Relaxed structures from a DFT study of F on O's site in InGaZnO4 (P2/m); Ga and Zn ordered in rows

They can include metastable forms, forms that only their symmetry keeps from distorting, and reference structures, such as a clean host or a free molecule. Many lattices were held, and may come from another functional. Learned potentials proposed many of the starting structures, and made any amorphous part.

A supercell with the defect (1 F, 12 Ga, 12 In, 47 O and 12 Zn atoms, charge +1), relaxed in r2SCAN:
84
Lattice="1.6403 4.7527 -8.5799 1.5974 -6.6892 -8.6074 -9.9304 5.6838 -0.0275" pbc="T T T"
Ga -1.743 0.902 -17.164
O -0.132 -0.079 -16.967
O -4.977 2.824 -16.862
O -1.75 0.892 -15.001
O -6.62 3.772 -14.913
Zn -0.037 -0.046 -14.674
Ga -5.001 2.814 -14.734
O -3.367 0.009 -12.752
O -4.971 2.794 -12.75
O -6.644 5.659 -12.786
O 0.023 -0.059 -12.691
O 1.632 -2.889 -12.644
O -1.732 2.807 -12.616
In -5.095 0.868 -11.758
In -1.631 0.873 -11.73
In -3.354 3.856 -11.717
In -0.036 -1.947 -11.627
In 1.63 0.92 -11.639
In -6.665 3.76 -11.65
O -0.078 -3.852 -10.611
O -5.031 -0.964 -10.556
O -1.73 -0.971 -10.649
O -6.64 1.84 -10.55
F -3.389 1.85 -10.586
O -5.003 4.707 -10.649
O -6.677 7.565 -10.633
O 1.618 -0.974 -10.502
O -0.058 1.854 -10.526
O -1.714 4.721 -10.515
Zn -1.706 -0.985 -8.662
Zn -5.001 4.736 -8.663
Zn -6.652 7.581 -8.657
Zn -0.047 -3.843 -8.628
Ga -5.026 -0.992 -8.609
Ga 1.604 -0.978 -8.555
Ga -6.67 1.857 -8.597
Ga -0.058 1.873 -8.571
Ga -1.698 4.721 -8.562
O -3.419 -1.963 -8.388
O -5.042 0.891 -8.407
O 1.568 0.915 -8.354
Zn -3.356 1.872 -8.443
O -6.7 3.742 -8.403
O -0.076 3.756 -8.384
O -0.012 -1.898 -8.267
O -8.266 0.914 -8.3
O -1.665 0.945 -8.291
O -3.313 3.802 -8.285
O -4.949 6.665 -8.247
O -6.69 1.853 -6.46
O -8.344 4.685 -6.456
O -5.043 -0.993 -6.417
O -0.084 1.867 -6.428
O -1.704 4.704 -6.432
O 0.027 -3.804 -6.342
O -1.646 -0.946 -6.303
O -3.275 1.922 -6.303
O -4.924 4.779 -6.291
O -6.586 7.619 -6.284
Ga -8.288 0.91 -6.153
Zn -3.349 -1.927 -6.056
Ga -0.023 -1.92 -6.124
Zn -5.005 0.939 -6.053
Ga -1.662 0.93 -6.077
Zn -6.637 3.784 -6.056
Ga -3.312 3.816 -6.078
Zn -8.309 6.626 -6.099
Ga -4.962 6.662 -6.127
Zn -0.002 3.795 -6.018
O -0.044 -1.932 -4.178
O -1.691 0.927 -4.148
O -4.96 1.005 -4.087
O -6.614 3.812 -4.073
O -3.31 3.806 -4.15
O -8.324 6.616 -4.114
In -6.645 1.896 -3.064
In -8.308 4.717 -3.078
In -1.682 -0.979 -3.032
In -3.321 1.905 -3.017
In -0.02 1.889 -3.02
In -4.974 4.749 -3.04
O -0.033 -0.032 -2.022
O -4.983 2.849 -1.916
Zn -0.001 -0.016 -0.042

A supercell with the defect (1 F, 12 Ga, 12 In, 47 O and 12 Zn atoms, charge +1), relaxed in HSE06:
84
Lattice="1.6403 4.7527 -8.5799 1.5974 -6.6892 -8.6074 -9.9304 5.6838 -0.0275" pbc="T T T"
O -0.14 -0.085 -16.973
O -4.973 2.828 -16.867
O -1.755 0.89 -14.994
O -6.612 3.778 -14.905
Zn -0.037 -0.046 -14.671
Ga -4.997 2.817 -14.728
O -6.646 5.66 -12.778
O 0.023 -0.058 -12.681
O -3.368 0.01 -12.743
O -4.971 2.792 -12.741
O 1.633 -2.889 -12.632
O -1.732 2.806 -12.599
In -5.096 0.866 -11.761
In -1.628 0.871 -11.732
In -3.354 3.859 -11.719
In -0.035 -1.947 -11.629
In 1.631 0.92 -11.641
In -6.664 3.759 -11.65
O -1.728 -0.973 -10.663
O -5.003 4.708 -10.662
O -0.078 -3.853 -10.624
O -5.03 -0.964 -10.563
O -6.64 1.839 -10.558
F -3.39 1.85 -10.589
O -6.677 7.565 -10.645
O 1.619 -0.973 -10.51
O -0.055 1.854 -10.534
O -1.712 4.723 -10.523
Zn -1.707 -0.982 -8.671
Zn -5.001 4.734 -8.671
Zn -6.651 7.582 -8.665
Zn -0.047 -3.841 -8.635
Ga -5.029 -0.995 -8.62
Ga 1.6 -0.981 -8.566
Ga -6.674 1.854 -8.606
Ga -0.061 1.87 -8.579
Ga -1.702 4.718 -8.569
Ga -3.344 7.589 -8.567
O -3.427 -1.969 -8.398
O -5.051 0.884 -8.408
O 1.561 0.91 -8.361
Zn -3.358 1.871 -8.439
O -6.708 3.735 -8.412
O -0.085 3.75 -8.392
O -0.009 -1.894 -8.275
O -8.262 0.918 -8.306
O -1.659 0.948 -8.298
O -3.309 3.805 -8.29
O -4.945 6.667 -8.252
O -6.696 1.85 -6.453
O -8.349 4.682 -6.452
O -5.047 -0.998 -6.406
O -0.088 1.863 -6.421
O -1.709 4.701 -6.425
O 0.035 -3.798 -6.335
O -1.639 -0.94 -6.294
O -3.267 1.927 -6.301
O -4.916 4.784 -6.281
O -6.577 7.624 -6.277
Ga -0.02 -1.917 -6.117
Ga -8.286 0.913 -6.144
Ga -1.658 0.932 -6.066
Ga -3.309 3.818 -6.068
Zn -8.309 6.624 -6.095
Ga -4.958 6.663 -6.121
Zn -3.349 -1.928 -6.046
Zn -5.007 0.937 -6.046
Zn -6.638 3.784 -6.048
Zn -0.002 3.793 -6.011
O -0.046 -1.931 -4.172
O -1.693 0.927 -4.142
O -4.96 1.006 -4.076
O -6.615 3.813 -4.06
O -3.313 3.804 -4.144
O -8.324 6.616 -4.104
In -6.645 1.897 -3.065
In -8.309 4.717 -3.079
In -1.682 -0.979 -3.029
In -3.32 1.905 -3.016
In -0.02 1.889 -3.02
In -4.974 4.749 -3.04
O -0.034 -0.031 -2.034
O -4.981 2.849 -1.923
Zn -0.001 -0.013 -0.049

A supercell with the defect (1 F, 12 Ga, 12 In, 47 O and 12 Zn atoms, charge +1), relaxed in PBEsol:
84
Lattice="1.6403 4.7527 -8.5799 1.5974 -6.6892 -8.6074 -9.9304 5.6838 -0.0275" pbc="T T T"
Ga -1.744 0.901 -17.166
O -0.128 -0.078 -16.964
O -4.98 2.823 -16.862
O -1.749 0.893 -15.003
O -6.623 3.771 -14.916
Zn -0.038 -0.046 -14.675
Ga -5.001 2.814 -14.734
O -3.366 0.007 -12.75
O -6.644 5.66 -12.784
O 0.023 -0.058 -12.694
O -4.972 2.795 -12.749
O 1.632 -2.888 -12.647
O -1.731 2.808 -12.618
In -5.095 0.867 -11.76
In -1.63 0.873 -11.73
In -3.354 3.857 -11.717
In -0.037 -1.947 -11.629
In 1.63 0.92 -11.64
In -6.664 3.76 -11.65
O -0.077 -3.852 -10.61
O -5.031 -0.965 -10.557
O -1.728 -0.97 -10.647
O -6.642 1.84 -10.553
F -3.389 1.85 -10.582
O -5.002 4.707 -10.646
O -6.677 7.565 -10.631
O 1.616 -0.973 -10.505
O -0.058 1.854 -10.527
O -1.713 4.72 -10.516
Zn -1.706 -0.982 -8.663
Zn -5 4.735 -8.662
Zn -6.651 7.582 -8.658
Zn -0.046 -3.841 -8.629
Ga -5.026 -0.994 -8.61
Ga 1.603 -0.978 -8.559
Ga -6.671 1.857 -8.599
Ga -0.057 1.873 -8.571
Ga -1.698 4.721 -8.562
O -3.415 -1.963 -8.387
O -5.041 0.891 -8.405
O 1.571 0.916 -8.351
Zn -3.357 1.872 -8.438
O -6.698 3.743 -8.402
O -0.073 3.758 -8.381
O -0.015 -1.898 -8.267
O -8.268 0.914 -8.299
O -1.665 0.945 -8.286
O -3.314 3.802 -8.28
O -4.951 6.664 -8.247
O -6.689 1.854 -6.461
O -8.342 4.685 -6.458
O -5.041 -0.994 -6.42
O -0.08 1.869 -6.428
O -1.702 4.705 -6.431
O 0.024 -3.805 -6.345
O -1.649 -0.947 -6.305
O -3.278 1.92 -6.301
O -4.927 4.777 -6.293
O -6.588 7.618 -6.285
Ga -8.288 0.911 -6.151
Zn -3.35 -1.928 -6.055
Ga -0.023 -1.919 -6.124
Zn -5.007 0.936 -6.052
Ga -1.659 0.93 -6.076
Zn -6.639 3.783 -6.055
Ga -3.312 3.816 -6.077
Zn -8.309 6.624 -6.099
Ga -4.961 6.661 -6.126
Zn -0.003 3.794 -6.017
O -0.043 -1.931 -4.177
O -1.69 0.928 -4.147
O -4.961 1.005 -4.089
O -6.615 3.812 -4.075
O -3.311 3.806 -4.148
O -8.324 6.615 -4.118
In -6.645 1.896 -3.064
In -8.308 4.717 -3.077
In -1.682 -0.979 -3.032
In -3.32 1.905 -3.017
In -0.02 1.889 -3.021
In -4.974 4.749 -3.039
O -0.033 -0.03 -2.02
O -4.983 2.848 -1.918
Zn 0.001 -0.013 -0.043

A supercell with the defect (1 F, 12 Ga, 12 In, 47 O and 12 Zn atoms, charge +1), relaxed in RPBE:
84
Lattice="1.6403 4.7527 -8.5799 1.5974 -6.6892 -8.6074 -9.9304 5.6838 -0.0275" pbc="T T T"
Ga -1.744 0.901 -17.166
O -0.128 -0.078 -16.971
O -4.98 2.821 -16.865
O -1.748 0.892 -14.995
O -6.623 3.77 -14.911
Zn -0.036 -0.047 -14.677
Ga -5 2.815 -14.731
O -3.366 0.007 -12.75
O -6.642 5.66 -12.784
O 0.026 -0.061 -12.697
O -4.97 2.796 -12.749
O 1.632 -2.889 -12.648
O -1.73 2.808 -12.622
In -5.096 0.866 -11.761
In -1.629 0.873 -11.733
In -6.664 3.76 -11.65
In -3.354 3.858 -11.717
In -0.037 -1.947 -11.625
In 1.631 0.921 -11.64
O -0.078 -3.852 -10.605
O -5.033 -0.966 -10.556
O -1.73 -0.969 -10.643
O -6.641 1.84 -10.552
F -3.388 1.849 -10.578
O -5.003 4.706 -10.642
O -6.677 7.565 -10.627
O 1.617 -0.973 -10.504
O -0.059 1.853 -10.528
O -1.714 4.719 -10.517
Zn -1.708 -0.984 -8.659
Zn -5.003 4.737 -8.658
Zn -6.653 7.58 -8.654
Zn -0.047 -3.843 -8.626
Ga -5.027 -0.995 -8.611
Ga 1.602 -0.979 -8.56
Ga -6.672 1.857 -8.601
Ga -0.058 1.874 -8.574
Ga -1.698 4.72 -8.565
O -3.416 -1.963 -8.388
O -5.042 0.891 -8.413
O 1.57 0.916 -8.358
Zn -3.359 1.872 -8.447
O -6.698 3.743 -8.406
O -0.073 3.759 -8.386
O -0.014 -1.899 -8.273
O -8.268 0.912 -8.306
O -1.667 0.946 -8.295
O -3.315 3.802 -8.289
O -4.952 6.665 -8.25
O -6.689 1.854 -6.458
O -8.342 4.686 -6.452
O -5.041 -0.992 -6.415
O -0.081 1.87 -6.426
O -1.702 4.705 -6.429
O 0.025 -3.805 -6.34
O -1.649 -0.946 -6.305
O -3.277 1.921 -6.293
O -4.927 4.777 -6.291
O -6.589 7.617 -6.278
Zn -3.348 -1.926 -6.056
Ga -0.022 -1.919 -6.122
Ga -8.287 0.911 -6.149
Zn -5.004 0.939 -6.057
Ga -1.659 0.932 -6.076
Zn -6.637 3.783 -6.057
Ga -3.311 3.817 -6.076
Zn -8.308 6.625 -6.102
Ga -4.961 6.661 -6.122
Zn -0.001 3.795 -6.018
O -0.044 -1.931 -4.177
O -1.689 0.928 -4.147
O -4.96 1.009 -4.092
O -6.614 3.812 -4.077
O -3.31 3.809 -4.148
O -8.328 6.614 -4.121
In -6.645 1.896 -3.062
In -8.307 4.717 -3.077
In -1.681 -0.979 -3.032
In -3.32 1.905 -3.017
In -0.02 1.889 -3.017
In -4.974 4.749 -3.038
O -0.033 -0.032 -2.016
O -4.984 2.848 -1.916
Zn 0 -0.016 -0.039
